Relaxed surfaces of GeCu3Pt5Co15 (P-3m1)

Miller indices refer to the conventional cell with roughly a = 5.2 Å, c = 24.8 Å. A slab's termination, or an adsorbate's site, needn't be the most stable one. Unless it was free, the lattice is the bulk crystal's, which may come from another functional.

A (0001) slab (30 Co, 6 Cu, 2 Ge and 10 Pt atoms, net moment 59.8 μB), relaxed in r2SCAN:
48
Lattice="5.1892 0 0 -2.5946 4.494 0 0 0 36.9867" pbc="T T F"
Cu 1.272 0.734 7.139
Cu 3.917 0.734 7.139
Ge 0 2.996 7.136
Cu 2.595 3.025 7.139
Co 0 1.437 9.266
Pt 2.595 1.498 9.251
Co -1.35 3.776 9.266
Co 1.35 3.776 9.266
Co 1.223 0.706 11.28
Co 3.967 0.706 11.28
Pt 0 2.996 11.319
Co 2.595 3.082 11.28
Pt 2.595 1.498 13.338
Co 0 1.407 13.359
Co -1.376 3.79 13.359
Co 1.376 3.79 13.359
Co 1.224 0.707 15.409
Co 3.965 0.707 15.409
Pt 0 2.996 15.412
Co 2.595 3.081 15.409
Co 0 1.41 17.465
Pt 2.595 1.498 17.466
Co -1.374 3.789 17.465
Co 1.374 3.789 17.465
Co 1.221 0.705 19.522
Co 3.968 0.705 19.522
Pt 0 2.996 19.521
Co 2.595 3.084 19.522
Co 0 1.413 21.578
Pt 2.595 1.498 21.574
Co -1.371 3.787 21.578
Co 1.371 3.787 21.578
Co 1.219 0.704 23.628
Co 3.97 0.704 23.628
Pt 0 2.996 23.648
Co 2.595 3.086 23.628
Co 0 1.412 25.707
Pt 2.595 1.498 25.668
Co -1.372 3.788 25.707
Co 1.372 3.788 25.707
Co 1.244 0.718 27.721
Co 3.945 0.718 27.721
Pt 0 2.996 27.736
Co 2.595 3.057 27.721
Cu 0 1.469 29.848
Cu -1.323 3.76 29.848
Cu 1.323 3.76 29.848
Ge 2.595 1.498 29.851

A (0001) slab with C added as an adsorbate (1 C, 30 Co, 6 Cu, 2 Ge and 10 Pt atoms, net moment 59.7 μB), relaxed in r2SCAN with the first 40 atoms held:
49
Lattice="5.1892 0 0 -2.5946 4.494 0 0 0 36.9867" pbc="T T F"
Cu 1.272 0.734 5.889
Cu 3.917 0.734 5.889
Ge 0 2.996 5.886
Cu 2.595 3.025 5.889
Co 0 1.437 8.016
Pt 2.595 1.498 8.001
Co -1.35 3.776 8.016
Co 1.35 3.776 8.016
Co 1.223 0.706 10.03
Co 3.967 0.706 10.03
Co 2.595 3.082 10.03
Pt 0 2.996 10.069
Co 0 1.407 12.109
Pt 2.595 1.498 12.088
Co -1.376 3.79 12.109
Co 1.376 3.79 12.109
Co 1.224 0.707 14.159
Co 3.965 0.707 14.159
Pt 0 2.996 14.162
Co 2.595 3.081 14.159
Co 0 1.41 16.215
Pt 2.595 1.498 16.216
Co -1.374 3.789 16.215
Co 1.374 3.789 16.215
Co 1.221 0.705 18.272
Co 3.968 0.705 18.272
Pt 0 2.996 18.271
Co 2.595 3.084 18.272
Co 0 1.413 20.328
Pt 2.595 1.498 20.324
Co -1.371 3.787 20.328
Co 1.371 3.787 20.328
Co 1.219 0.704 22.378
Co 3.97 0.704 22.378
Pt 0 2.996 22.398
Co 2.595 3.086 22.378
Pt 2.595 1.498 24.418
Co 0 1.412 24.457
Co -1.372 3.788 24.457
Co 1.372 3.788 24.457
Co 1.236 0.714 26.452
Co 3.949 0.738 26.459
Pt 0.006 2.999 26.511
Co 2.614 3.05 26.459
Ge 2.417 1.395 28.524
Cu 1.386 3.796 28.554
Cu 0.045 1.475 28.707
Cu -1.295 3.795 28.707
C 3.753 2.167 29.594

A (0001) slab with C added as an adsorbate (1 C, 30 Co, 6 Cu, 2 Ge and 10 Pt atoms, net moment 59.4 μB), relaxed in r2SCAN with the first 40 atoms held:
49
Lattice="5.1892 0 0 -2.5946 4.494 0 0 0 36.9867" pbc="T T F"
Cu 1.272 0.734 5.889
Cu 3.917 0.734 5.889
Ge 0 2.996 5.886
Cu 2.595 3.025 5.889
Co 0 1.437 8.016
Pt 2.595 1.498 8.001
Co -1.35 3.776 8.016
Co 1.35 3.776 8.016
Co 1.223 0.706 10.03
Co 3.967 0.706 10.03
Co 2.595 3.082 10.03
Pt 0 2.996 10.069
Co 0 1.407 12.109
Pt 2.595 1.498 12.088
Co -1.376 3.79 12.109
Co 1.376 3.79 12.109
Co 1.224 0.707 14.159
Co 3.965 0.707 14.159
Pt 0 2.996 14.162
Co 2.595 3.081 14.159
Co 0 1.41 16.215
Pt 2.595 1.498 16.216
Co -1.374 3.789 16.215
Co 1.374 3.789 16.215
Co 1.221 0.705 18.272
Co 3.968 0.705 18.272
Pt 0 2.996 18.271
Co 2.595 3.084 18.272
Co 0 1.413 20.328
Pt 2.595 1.498 20.324
Co -1.371 3.787 20.328
Co 1.371 3.787 20.328
Co 1.219 0.704 22.378
Co 3.97 0.704 22.378
Pt 0 2.996 22.398
Co 2.595 3.086 22.378
Pt 2.595 1.498 24.418
Co 0 1.412 24.457
Co -1.372 3.788 24.457
Co 1.372 3.788 24.457
Co 1.263 0.729 26.496
Co 3.953 0.722 26.463
Pt 0 2.996 26.467
Co 2.602 3.063 26.463
Ge 2.812 1.623 28.539
Cu 1.272 3.731 28.567
Cu -0.032 1.476 28.691
Cu -1.332 3.728 28.691
C 1.472 0.85 29.58

A (0001) slab with CH3 added as an adsorbate (1 C, 30 Co, 6 Cu, 2 Ge, 3 H and 10 Pt atoms, net moment 59.3 μB), relaxed in r2SCAN with the first 40 atoms held:
52
Lattice="5.1892 0 0 -2.5946 4.494 0 0 0 36.9867" pbc="T T F"
Cu 1.272 0.734 5.889
Cu 3.917 0.734 5.889
Ge 0 2.996 5.886
Cu 2.595 3.025 5.889
Co 0 1.437 8.016
Pt 2.595 1.498 8.001
Co -1.35 3.776 8.016
Co 1.35 3.776 8.016
Co 1.223 0.706 10.03
Co 3.967 0.706 10.03
Co 2.595 3.082 10.03
Pt 0 2.996 10.069
Co 0 1.407 12.109
Pt 2.595 1.498 12.088
Co -1.376 3.79 12.109
Co 1.376 3.79 12.109
Co 1.224 0.707 14.159
Co 3.965 0.707 14.159
Pt 0 2.996 14.162
Co 2.595 3.081 14.159
Co 0 1.41 16.215
Pt 2.595 1.498 16.216
Co -1.374 3.789 16.215
Co 1.374 3.789 16.215
Co 1.221 0.705 18.272
Co 3.968 0.705 18.272
Pt 0 2.996 18.271
Co 2.595 3.084 18.272
Co 0 1.413 20.328
Pt 2.595 1.498 20.324
Co -1.371 3.787 20.328
Co 1.371 3.787 20.328
Co 1.219 0.704 22.378
Co 3.97 0.704 22.378
Pt 0 2.996 22.398
Co 2.595 3.086 22.378
Pt 2.595 1.498 24.418
Co 0 1.412 24.457
Co -1.372 3.788 24.457
Co 1.372 3.788 24.457
Pt -0.003 2.992 26.448
Co 1.224 0.704 26.488
Co 3.959 0.704 26.489
Co 2.592 3.074 26.49
Ge 2.589 1.489 28.45
Cu -0.007 1.491 28.644
Cu -1.298 3.732 28.647
Cu 1.284 3.73 28.649
C -0.006 2.994 30.3
H -0.008 1.979 30.723
H -0.883 3.5 30.728
H 0.871 3.498 30.73

A (0001) slab with CH3 added as an adsorbate (1 C, 30 Co, 6 Cu, 2 Ge, 3 H and 10 Pt atoms, net moment 59.2 μB), relaxed in r2SCAN with the first 40 atoms held:
52
Lattice="5.1892 0 0 -2.5946 4.494 0 0 0 36.9867" pbc="T T F"
Cu 1.272 0.734 5.889
Cu 3.917 0.734 5.889
Ge 0 2.996 5.886
Cu 2.595 3.025 5.889
Co 0 1.437 8.016
Pt 2.595 1.498 8.001
Co -1.35 3.776 8.016
Co 1.35 3.776 8.016
Co 1.223 0.706 10.03
Co 3.967 0.706 10.03
Co 2.595 3.082 10.03
Pt 0 2.996 10.069
Co 0 1.407 12.109
Pt 2.595 1.498 12.088
Co -1.376 3.79 12.109
Co 1.376 3.79 12.109
Co 1.224 0.707 14.159
Co 3.965 0.707 14.159
Pt 0 2.996 14.162
Co 2.595 3.081 14.159
Co 0 1.41 16.215
Pt 2.595 1.498 16.216
Co -1.374 3.789 16.215
Co 1.374 3.789 16.215
Co 1.221 0.705 18.272
Co 3.968 0.705 18.272
Pt 0 2.996 18.271
Co 2.595 3.084 18.272
Co 0 1.413 20.328
Pt 2.595 1.498 20.324
Co -1.371 3.787 20.328
Co 1.371 3.787 20.328
Co 1.219 0.704 22.378
Co 3.97 0.704 22.378
Pt 0 2.996 22.398
Co 2.595 3.086 22.378
Pt 2.595 1.498 24.418
Co 0 1.412 24.457
Co -1.372 3.788 24.457
Co 1.372 3.788 24.457
Co 1.233 0.71 26.437
Co 3.956 0.71 26.437
Co 2.595 3.069 26.437
Pt 0 2.994 26.581
Ge 2.594 1.496 28.437
Cu 0 1.443 28.666
Cu -1.342 3.768 28.665
Cu 1.342 3.769 28.666
C 2.593 4.491 30.356
H -0.002 1.011 30.782
H -1.718 3.983 30.78
H 1.715 3.983 30.78
